Trigonal HfCu3Se3S from first principles

This crystal was modelled from HfAg3S4 (P-43m; itself a constructed crystal) by replacing Ag by Cu, then replacing 75% of the S by Se in an ordered pattern.

The geometry is from r2SCAN (500 eV cutoff) under symmetry constraints. Values from the hybrid HSE06, PBEsol and the machine-learned potential PET-MAD-S 1.6 follow a separate relaxation.

Computing times, on virtual CPUs of a shared AMD EPYC server
Method | k-points | One run
r2SCAN | 7×7×7 | 94 s on 1 CPU
PBEsol | 7×7×7 | 70 s on 1 CPU
r2SCAN+SOC | 7×7×7 | 2.2 min on 2 CPUs
HSE06 | 6×6×6 | 59 s on 8 CPUs
PET-MAD-S 1.6 | n/a | under 1 s on 1 CPU
One run is the wall time to compute the 8-atom cell from scratch, at fixed geometry with those k-points, plus any analysis of its bands, orbitals and charges, which differs between methods.

The formation energy's elemental references include the S8 molecule. HSE06 tends to make a metal's bands too wide and its moments too large, so a GGA is often nearer to measurement. The density of states is a broadened average over interpolated bands, and can be 20% or more from the value at the Fermi level itself. A review of the runs doubts the density of states and formation energy from HSE06, as this method may have relaxed the cell to another structure than the given one.

{"space_group": "R3m (No. 160, hexagonal axes)", "abc_angstrom": [7.993, 7.993, 9.793], "angles": [90, 90, 120], "sites": [["Se", "9b", 0.161, 0.3219, 0.0831], ["S", "3a", 0, 0, 0.7401], ["Cu", "9b", 0.5041, 0.0082, 0.0047], ["Hf", "3a", 0, 0, 0.4965]]}

Property | r2SCAN | HSE06 | PBEsol | PET-MAD-S 1.6
Formation energy (eV/atom) | −0.654 | −0.651 | −0.538 | −0.653
Volume per atom (Å³) | 22.57 | 23.51 | 21.55 | 22.52
Bulk modulus (GPa) | n/a | n/a | 36 | 32
Density of states within 0.4 eV of E_F (states/eV per atom) | 0.69 | 0.51 | 0.66 | n/a
Shear modulus (GPa) | n/a | n/a | 18 | 17
Debye temperature from elasticity (K) | n/a | n/a | 203 | 201

It has no band gap in r2SCAN, and the states at the Fermi level are mainly Se p and Cu d. It has none in HSE06 either.

At 0 K, r2SCAN finds no imaginary vibration at the zone centre. Its r2SCAN energy of mixing from HfCu3S4 and HfCu3Se4 in the P-43m structure is −3 meV/atom.